Relaxed crystal structures

YTi2O4 (Cmcm), relaxed in r2SCAN:
{"group": "Cmcm", "cell": {"a": 3.239, "b": 9.496, "c": 10.014}, "sites": [["Y", "4c", 0, 0.1316, 0.25], ["Ti", "8f", 0, 0.3859, 0.0573], ["O", "4a", 0, 0, 0], ["O", "4c", 0, 0.4588, 0.25], ["O", "8f", 0, 0.2667, 0.6115]]}

Sc2ZrO4 (Cmcm), relaxed in r2SCAN:
{"group": "Cmcm", "cell": {"a": 3.075, "b": 10.368, "c": 10.007}, "sites": [["Zr", "4c", 0, 0.1362, 0.25], ["Sc", "8f", 0, 0.3721, 0.079], ["O", "4a", 0, 0, 0], ["O", "4c", 0, 0.4891, 0.25], ["O", "8f", 0, 0.2749, 0.6158]]}

Ba4O3 (Cmcm), relaxed in r2SCAN:
{"group": "Cmcm", "cell": {"a": 3.866, "b": 12.825, "c": 13.288}, "sites": [["O", "4c", 0, 0.114, 0.25], ["O", "8f", 0, 0.3589, 0.061], ["Ba", "4a", 0, 0, 0], ["Ba", "4c", 0, 0.4625, 0.25], ["Ba", "8f", 0, 0.275, 0.6214]]}

BaCe2O4 (Cmcm), relaxed in r2SCAN:
{"group": "Cmcm", "cell": {"a": 3.589, "b": 11.845, "c": 11.637}, "sites": [["Ba", "4c", 0, 0.1127, 0.25], ["Ce", "8f", 0, 0.3676, 0.0716], ["O", "4a", 0, 0, 0], ["O", "4c", 0, 0.4527, 0.25], ["O", "8f", 0, 0.263, 0.6045]]}

CaNb2O4 (Cmcm), relaxed in r2SCAN:
{"group": "Cmcm", "cell": {"a": 3.358, "b": 9.705, "c": 10.246}, "sites": [["Ca", "4c", 0, 0.1293, 0.25], ["Nb", "8f", 0, 0.3869, 0.0594], ["O", "4a", 0, 0, 0], ["O", "4c", 0, 0.4566, 0.25], ["O", "8f", 0, 0.2562, 0.6067]]}

CaZr2O4 (Cmcm), relaxed in r2SCAN:
{"group": "Cmcm", "cell": {"a": 3.236, "b": 10.359, "c": 10.549}, "sites": [["Ca", "4c", 0, 0.1209, 0.25], ["Zr", "8f", 0, 0.376, 0.0663], ["O", "4a", 0, 0, 0], ["O", "4c", 0, 0.4571, 0.25], ["O", "8f", 0, 0.2671, 0.6124]]}

MgTi2O4 (Cmcm), relaxed in PBEsol:
{"group": "Cmcm", "cell": {"a": 2.866, "b": 9.513, "c": 9.897}, "sites": [["Mg", "4c", 0, 0.1183, 0.25], ["Ti", "8f", 0, 0.3721, 0.0694], ["O", "4a", 0, 0, 0], ["O", "4c", 0, 0.4627, 0.25], ["O", "8f", 0, 0.2754, 0.6173]]}

CaTa2O4 (Cmcm), relaxed in r2SCAN:
{"group": "Cmcm", "cell": {"a": 3.39, "b": 9.672, "c": 10.207}, "sites": [["Ca", "4c", 0, 0.1258, 0.25], ["Ta", "8f", 0, 0.3863, 0.0595], ["O", "4a", 0, 0, 0], ["O", "4c", 0, 0.4536, 0.25], ["O", "8f", 0, 0.2522, 0.6049]]}

CaSc2O3F (Cmcm), relaxed in PBEsol:
{"group": "Cmcm", "cell": {"a": 3.078, "b": 10.356, "c": 10.465}, "sites": [["Ca", "4c", 0, 0.1312, 0.25], ["Sc", "8f", 0, 0.3685, 0.0554], ["O", "4a", 0, 0, 0], ["F", "4c", 0, 0.4592, 0.25], ["O", "8f", 0, 0.2677, 0.6148]]}

LaY2O4 (Cmcm), relaxed in r2SCAN:
{"group": "Cmcm", "cell": {"a": 3.354, "b": 11.212, "c": 11.028}, "sites": [["La", "4c", 0, 0.1201, 0.25], ["Y", "8f", 0, 0.3695, 0.0707], ["O", "4a", 0, 0, 0], ["O", "4c", 0, 0.4619, 0.25], ["O", "8f", 0, 0.2707, 0.6119]]}
